Relaxed structures: In0.6875Al0.3125As0.8125P0.1875/In0.6875Ga0.3125As on InP(001)

Each layer is strained to the substrate's lattice, and an alloy is one quasirandom cell.

A superlattice of the two layers (Al6As44Ga6In36P4), relaxed in r2SCAN:
96
Lattice="8.3226 0 0 0 8.3226 0 0 0 35.8851" pbc="T T T"
In 8.282 0.007 0.727
Al 0 4.147 0.678
In 4.209 0.004 0.762
In 4.15 4.144 0.765
As 2.072 0.02 2.225
P 6.257 0.005 2.24
As 1.941 4.134 2.185
As 6.371 4.149 2.169
In 6.292 2.044 3.738
In 2.032 6.245 3.727
In 6.288 6.27 3.712
In 2.022 2.07 3.803
As 4.158 6.24 5.205
As 4.176 2.069 5.259
As 0.002 6.357 5.341
As 8.296 1.959 5.419
In 0.014 4.19 6.784
In 4.143 4.176 6.765
In 4.177 8.294 6.815
Al 8.288 8.282 6.847
P 6.34 8.205 8.216
As 6.233 4.273 8.281
As 1.972 8.31 8.299
As 2.087 4.169 8.367
In 6.289 2.033 9.608
Al 6.233 6.291 9.638
Al 2.046 2.069 9.651
Al 2.097 6.254 9.684
P 4.178 6.282 10.883
As 4.079 2.047 10.982
As 8.312 6.156 11.017
As 0.094 2.172 11.126
In 4.16 4.23 12.407
Al 0.009 4.196 12.518
In 4.185 8.257 12.487
In 8.305 8.294 12.536
As 2.021 4.201 13.934
As 6.307 4.177 13.916
As 2.1 8.293 14.023
P 6.229 8.311 13.977
In 6.226 2.044 15.454
In 2.1 2.097 15.498
In 6.238 6.282 15.485
In 2.09 6.234 15.573
As 8.314 2.068 17.008
As 4.175 1.995 17.078
As 4.188 6.332 17.111
As 8.3 6.26 17.063
Ga 4.163 0.012 18.54
In 4.178 4.153 18.549
In 0.003 0.02 18.615
In 8.312 4.148 18.556
As 2.211 0.011 20.041
As 6.116 0.024 20.034
As 6.242 4.14 20.101
As 2.086 4.156 20.082
In 2.13 2.085 21.644
In 2.131 6.243 21.622
In 6.2 6.25 21.589
In 6.196 2.076 21.66
As 8.308 6.256 23.098
As 0.005 2.073 23.154
As 4.186 6.143 23.228
As 4.159 2.189 23.285
Ga 4.181 4.192 24.709
In 8.299 4.188 24.69
In 4.182 8.306 24.683
In 8.296 8.302 24.685
As 2.185 4.263 26.128
As 6.134 4.165 26.216
As 2.081 8.227 26.185
As 6.235 0.003 26.272
In 2.118 2.088 27.59
Ga 6.194 2.082 27.601
Ga 2.124 6.244 27.583
Ga 6.205 6.245 27.593
As 0.005 6.22 28.865
As 8.221 2.104 28.954
As 4.162 6.335 29.007
As 4.252 1.984 29.097
In 8.305 8.298 30.447
In 4.174 4.184 30.503
In 8.307 4.189 30.487
Ga 4.185 8.297 30.518
As 2.153 8.316 31.925
As 2.074 4.161 32.022
As 6.246 4.183 32.044
As 6.174 8.292 31.97
In 2.078 2.056 33.543
In 6.245 2.069 33.534
In 6.246 6.247 33.592
In 2.078 6.26 33.552
As 4.167 2.072 35.083
As 8.316 2.155 35.123
As 4.153 6.242 35.115
As 0.009 6.161 35.155
